Relaxed structures: R-3m Bi(0001) on Pbca ZnSb(001)

8 cells of Bi(0001) on 3 of ZnSb(001), with [10-10] along [010]; the film is strained by +2.7% and −1.8% in the plane and −0.3% along its normal. The learned potential PET-MAD placed the film on the substrate, for up to three pairs of terminations. DFT then relaxed up to 6 Å on each side of the interface, with the rest of the substrate held and the rest of the film rigid, and the same atoms of each slab alone.

The interface (Bi48Sb72Zn72), relaxed in r2SCAN+rVV10:
192
Lattice="0 7.6915 0 -18.5821 0 0 0 0 48" pbc="T T F"
Sb -13.259 0.52 6.726
Sb -7.065 0.52 6.726
Sb -0.871 0.52 6.726
Sb -14.624 4.362 6.722
Sb -8.43 4.362 6.722
Sb -2.236 4.362 6.722
Zn -12.609 2.819 7.687
Zn -6.415 2.819 7.687
Zn -0.221 2.819 7.687
Zn -15.283 6.662 7.665
Zn -9.089 6.662 7.665
Zn -2.894 6.662 7.665
Sb -16.372 3.234 8.632
Sb -10.177 3.234 8.632
Sb -3.983 3.234 8.632
Sb -17.707 7.08 8.632
Sb -11.513 7.08 8.632
Sb -5.319 7.08 8.632
Zn -14.855 1.141 8.896
Zn -8.661 1.141 8.896
Zn -2.467 1.141 8.896
Zn -13.051 5.002 8.899
Zn -6.857 5.002 8.899
Zn -0.663 5.002 8.899
Zn -18.277 0.861 10.739
Zn -12.083 0.861 10.739
Zn -5.889 0.861 10.739
Zn -15.792 4.704 10.738
Zn -9.598 4.704 10.738
Zn -3.404 4.704 10.738
Sb -13.316 3.227 10.898
Sb -7.122 3.227 10.898
Sb -0.928 3.227 10.898
Sb -14.557 7.071 10.896
Sb -8.363 7.071 10.896
Sb -2.169 7.071 10.896
Sb -16.366 0.639 12.662
Sb -10.172 0.639 12.662
Sb -3.978 0.639 12.662
Sb -17.701 4.485 12.662
Sb -11.507 4.485 12.662
Sb -5.313 4.485 12.662
Zn -15.244 3.038 12.8
Zn -9.05 3.038 12.8
Zn -2.856 3.038 12.8
Zn -12.629 6.884 12.8
Zn -6.435 6.884 12.8
Zn -0.241 6.884 12.8
Zn -18.341 3.038 14.801
Zn -12.147 3.038 14.801
Zn -5.953 3.038 14.801
Zn -15.726 6.884 14.801
Zn -9.532 6.884 14.801
Zn -3.338 6.884 14.801
Sb -13.269 0.639 14.939
Sb -7.075 0.639 14.939
Sb -0.881 0.639 14.939
Sb -14.604 4.485 14.939
Sb -8.41 4.485 14.939
Sb -2.216 4.485 14.939
Sb -16.366 3.206 16.71
Sb -10.172 3.206 16.71
Sb -3.978 3.206 16.71
Sb -17.701 7.052 16.71
Sb -11.507 7.052 16.71
Sb -5.313 7.052 16.71
Zn -15.244 0.808 16.849
Zn -9.05 0.808 16.849
Zn -2.856 0.808 16.849
Zn -12.629 4.654 16.849
Zn -6.435 4.654 16.849
Zn -0.241 4.654 16.849
Zn -18.341 0.808 18.849
Zn -12.147 0.808 18.849
Zn -5.953 0.808 18.849
Zn -15.726 4.654 18.849
Zn -9.532 4.654 18.849
Zn -3.338 4.654 18.849
Sb -13.269 3.206 18.988
Sb -7.075 3.206 18.988
Sb -0.881 3.206 18.988
Sb -14.604 7.052 18.988
Sb -8.41 7.052 18.988
Sb -2.216 7.052 18.988
Sb -16.366 0.639 20.759
Sb -10.172 0.639 20.759
Sb -3.978 0.639 20.759
Sb -17.701 4.485 20.759
Sb -11.507 4.485 20.759
Sb -5.313 4.485 20.759
Zn -15.244 3.038 20.897
Zn -9.05 3.038 20.897
Zn -2.856 3.038 20.897
Zn -12.629 6.884 20.897
Zn -6.435 6.884 20.897
Zn -0.241 6.884 20.897
Zn -18.341 3.038 22.898
Zn -12.147 3.038 22.898
Zn -5.953 3.038 22.898
Zn -15.726 6.884 22.898
Zn -9.532 6.884 22.898
Zn -3.338 6.884 22.898
Sb -13.269 0.639 23.036
Sb -7.075 0.639 23.036
Sb -0.881 0.639 23.036
Sb -14.604 4.485 23.036
Sb -8.41 4.485 23.036
Sb -2.216 4.485 23.036
Sb -16.367 3.199 24.791
Sb -10.179 3.211 24.806
Sb -3.983 3.2 24.788
Sb -17.701 7.045 24.791
Sb -11.504 7.047 24.79
Sb -5.306 7.056 24.807
Zn -2.839 0.818 24.942
Zn -12.646 4.663 24.943
Zn -15.221 0.816 24.968
Zn -9.029 0.821 24.951
Zn -6.46 4.667 24.954
Zn -0.264 4.663 24.966
Zn -11.927 1.049 26.806
Zn -3.558 4.904 26.793
Zn -18.249 0.926 26.856
Zn -5.814 0.919 26.912
Zn -15.822 4.769 26.86
Zn -9.678 4.766 26.914
Sb -7.094 3.212 27.072
Sb -13.282 3.253 27.089
Sb -0.813 3.274 27.139
Sb -14.674 7.117 27.144
Sb -8.389 7.054 27.064
Sb -2.208 7.107 27.094
Zn -3.187 2.861 28.225
Zn -12.304 6.705 28.247
Zn -9.2 2.986 28.705
Zn -6.297 6.843 28.718
Sb -10.165 0.584 28.844
Sb -5.311 4.447 28.835
Sb -16.496 0.699 28.885
Zn -15.307 3.02 28.855
Sb -17.577 4.542 28.891
Zn -0.181 6.865 28.853
Sb -3.985 0.542 28.972
Sb -11.51 4.377 28.97
Bi -1.812 6.837 31.442
Bi -13.745 3 31.452
Bi -18.275 2.856 31.602
Bi -4.237 2.928 31.591
Bi -8.905 3.031 31.557
Bi -15.873 6.701 31.611
Bi -11.349 6.783 31.586
Bi -6.656 6.878 31.556
Bi -11.331 1.772 33.024
Bi -4.23 5.613 33.021
Bi -15.91 1.643 33.173
Bi -6.615 1.768 33.168
Bi -18.24 5.481 33.178
Bi -8.963 5.62 33.152
Bi -1.966 1.613 33.256
Bi -13.599 5.467 33.267
Bi -18.249 0.505 35.563
Bi -13.597 0.51 35.565
Bi -8.956 0.524 35.568
Bi -4.292 0.507 35.565
Bi -15.908 4.35 35.564
Bi -11.278 4.353 35.565
Bi -6.616 4.37 35.567
Bi -1.976 4.355 35.563
Bi -18.238 3.113 37.164
Bi -13.592 3.113 37.164
Bi -8.947 3.113 37.164
Bi -4.301 3.113 37.164
Bi -15.915 6.958 37.164
Bi -11.27 6.958 37.164
Bi -6.624 6.958 37.164
Bi -1.979 6.958 37.164
Bi -15.921 1.911 39.705
Bi -11.275 1.911 39.705
Bi -6.63 1.911 39.705
Bi -1.984 1.911 39.705
Bi -18.244 5.756 39.705
Bi -13.598 5.756 39.705
Bi -8.953 5.756 39.705
Bi -4.307 5.756 39.705
Bi -18.242 0.667 41.295
Bi -13.597 0.667 41.295
Bi -8.951 0.667 41.295
Bi -4.306 0.667 41.295
Bi -15.919 4.513 41.295
Bi -11.274 4.513 41.295
Bi -6.628 4.513 41.295
Bi -1.983 4.513 41.295

The strained slab of R-3m Bi(0001) alone (Bi48), relaxed in r2SCAN+rVV10:
48
Lattice="0 7.6915 0 -18.5821 0 0 0 0 23.04" pbc="T T F"
Bi -18.246 3.02 6.627
Bi -13.6 3.019 6.627
Bi -8.955 3.02 6.627
Bi -4.31 3.019 6.627
Bi -15.924 6.865 6.627
Bi -11.277 6.865 6.627
Bi -6.632 6.866 6.627
Bi -1.987 6.866 6.627
Bi -15.923 1.776 8.237
Bi -11.277 1.776 8.237
Bi -6.632 1.776 8.238
Bi -1.987 1.777 8.237
Bi -18.246 5.622 8.237
Bi -13.6 5.622 8.237
Bi -8.954 5.622 8.237
Bi -4.309 5.621 8.237
Bi -18.247 0.565 10.708
Bi -13.601 0.565 10.708
Bi -8.956 0.565 10.709
Bi -4.31 0.565 10.708
Bi -15.924 4.411 10.708
Bi -11.278 4.411 10.709
Bi -6.633 4.411 10.709
Bi -1.987 4.411 10.709
Bi -18.246 3.169 12.302
Bi -13.6 3.169 12.302
Bi -8.955 3.169 12.302
Bi -4.309 3.169 12.302
Bi -15.923 7.014 12.302
Bi -11.278 7.014 12.302
Bi -6.632 7.014 12.302
Bi -1.987 7.014 12.302
Bi -15.929 1.967 14.843
Bi -11.283 1.967 14.843
Bi -6.638 1.967 14.843
Bi -1.992 1.967 14.843
Bi -18.252 5.812 14.843
Bi -13.606 5.812 14.843
Bi -8.96 5.812 14.843
Bi -4.315 5.812 14.843
Bi -18.25 0.723 16.433
Bi -13.604 0.723 16.433
Bi -8.959 0.723 16.433
Bi -4.313 0.723 16.433
Bi -15.927 4.569 16.433
Bi -11.282 4.569 16.433
Bi -6.636 4.569 16.433
Bi -1.991 4.569 16.433
